Relaxed surfaces of Gd2Ni4GaP3 (P4mm)

Miller indices refer to the conventional cell with roughly a = 3.9 Å, c = 9.6 Å. A slab's termination, or an adsorbate's site, needn't be the most stable one. Unless it was free, the lattice is the bulk crystal's, which may come from another functional.

A (001) slab (1 Ga, 2 Gd, 4 Ni and 3 P atoms, net moment 0.2 μB), relaxed in RPBE with the first 6 atoms held:
10
Lattice="3.9659 0 0 0 3.9659 0 0 0 23.7901" pbc="T T F"
Ga 0 0 6.437
Ni 1.983 0 7.827
Ni 0 1.983 7.827
P 1.983 1.983 8.903
Gd 0 0 10.152
P 1.983 1.983 11.308
Ni 1.983 0 12.456
Ni 0 1.983 12.456
P 0 0 13.815
Gd 1.983 1.983 14.623

A (001) slab (1 Ga, 2 Gd, 4 Ni and 3 P atoms, net moment 0.2 μB), relaxed in RPBE with the first 6 atoms held:
10
Lattice="3.9659 0 0 0 3.9659 0 0 0 23.7901" pbc="T T F"
Gd 1.983 1.983 6.658
P 0 0 7.464
Ni 1.983 0 8.817
Ni 0 1.983 8.817
P 1.983 1.983 9.982
Gd 0 0 11.138
P 1.983 1.983 12.439
Ni 1.983 0 13.497
Ni 0 1.983 13.497
Ga 0 0 14.887

A (001) slab with C added as an adsorbate (1 C, 2 Ga, 4 Gd, 8 Ni and 6 P atoms, net moment 0.1 μB), relaxed in RPBE with the first 12 atoms held:
21
Lattice="3.9659 3.9659 0 -3.9659 3.9659 0 0 0 23.7901" pbc="T T F"
Ga 0 0 6.437
Ga 0 3.966 6.437
Ni 0 1.983 7.827
Ni -1.983 3.966 7.827
Ni 1.983 3.966 7.827
Ni 0 5.949 7.827
P -1.983 1.983 8.903
P 1.983 1.983 8.903
Gd 0 0 10.152
Gd 0 3.966 10.152
P -1.983 1.983 11.308
P 1.983 1.983 11.308
Ni -2.004 3.966 12.433
Ni 0.005 1.956 12.471
Ni 2.01 3.966 12.5
Ni 0.005 5.976 12.471
P 3.95 3.966 13.667
P -0.003 3.966 13.811
Gd -2.039 2.065 14.789
Gd -2.039 5.867 14.789
C -3.691 3.966 15.403

A (001) slab with C added as an adsorbate (1 C, 2 Ga, 4 Gd, 8 Ni and 6 P atoms, net moment 14 μB), relaxed in RPBE with the first 12 atoms held:
21
Lattice="3.9659 3.9659 0 -3.9659 3.9659 0 0 0 23.7901" pbc="T T F"
Ga 0 0 6.437
Ga 0 3.966 6.437
Ni 0 1.983 7.827
Ni -1.983 3.966 7.827
Ni 1.983 3.966 7.827
Ni 0 5.949 7.827
P -1.983 1.983 8.903
P 1.983 1.983 8.903
Gd 0 0 10.152
Gd 0 3.966 10.152
P -1.983 1.983 11.308
P 1.983 1.983 11.308
Ni 0.001 2.006 12.453
Ni -1.956 3.961 12.487
Ni 1.96 3.965 12.453
Ni 0.005 5.921 12.487
P -0.008 3.974 13.664
P -0.001 0.001 13.815
Gd -1.968 1.968 14.79
Gd 1.913 2.053 14.79
C 0.138 3.828 15.408

A (001) slab with C added as an adsorbate (1 C, 2 Ga, 4 Gd, 8 Ni and 6 P atoms, net moment 0.1 μB), relaxed in RPBE with the first 12 atoms held:
21
Lattice="3.9659 3.9659 0 -3.9659 3.9659 0 0 0 23.7901" pbc="T T F"
Ga 0 0 6.437
Ga 0 3.966 6.437
Ni 0 1.983 7.827
Ni -1.983 3.966 7.827
Ni 1.983 3.966 7.827
Ni 0 5.949 7.827
P -1.983 1.983 8.903
P 1.983 1.983 8.903
Gd 0 0 10.152
Gd 0 3.966 10.152
P -1.983 1.983 11.308
P 1.983 1.983 11.308
Ni 0 2.012 12.471
Ni -1.954 3.966 12.471
Ni 1.954 3.966 12.471
Ni 0 5.92 12.471
P 0 3.966 13.666
P 0 0 13.815
Gd -1.983 1.983 14.792
Gd 1.983 1.983 14.792
C 0 3.966 15.418

A (001) slab with CH3 added as an adsorbate (1 C, 2 Ga, 4 Gd, 3 H, 8 Ni and 6 P atoms, net moment 0.1 μB), relaxed in RPBE with the first 12 atoms held:
24
Lattice="3.9659 3.9659 0 -3.9659 3.9659 0 0 0 23.7901" pbc="T T F"
Ga 0 0 6.437
Ga 0 3.966 6.437
Ni 0 1.983 7.827
Ni -1.983 3.966 7.827
Ni 1.983 3.966 7.827
Ni 0 5.949 7.827
P -1.983 1.983 8.903
P 1.983 1.983 8.903
Gd 0 0 10.152
Gd 0 3.966 10.152
P -1.983 1.983 11.308
P 1.983 1.983 11.308
Ni -1.98 3.966 12.446
Ni 0 1.983 12.455
Ni 1.988 3.965 12.452
Ni -0.001 5.95 12.455
P 0.075 3.967 13.764
P 3.901 3.967 13.765
Gd -1.976 2.171 14.712
Gd -1.976 5.763 14.707
C -1.902 3.933 16.75
H -1.223 3.141 17.147
H -1.429 4.839 17.197
H -2.849 3.814 17.315

A (001) slab with CH3 added as an adsorbate (1 C, 2 Ga, 4 Gd, 3 H, 8 Ni and 6 P atoms, net moment 0.3 μB), relaxed in RPBE with the first 12 atoms held:
24
Lattice="3.9659 3.9659 0 -3.9659 3.9659 0 0 0 23.7901" pbc="T T F"
Gd -1.983 1.983 6.658
Gd 1.983 1.983 6.658
P 0 0 7.464
P 0 3.966 7.464
Ni 0 1.983 8.817
Ni -1.983 3.966 8.817
Ni 1.983 3.966 8.817
Ni 0 5.949 8.817
P -1.983 1.983 9.982
P 1.983 1.983 9.982
Gd 0 0 11.138
Gd 0 3.966 11.138
P -1.983 1.982 12.401
P -1.982 5.948 12.401
Ni 0.001 1.912 13.476
Ni -2.054 3.965 13.477
Ni 2.056 3.965 13.478
Ni 0.001 6.021 13.48
Ga 0.002 3.965 14.769
Ga 0.001 0.004 15.133
C 0.006 0.021 17.137
H -3.016 4.409 17.51
H 3.139 4.598 17.512
H -0.102 6.93 17.527
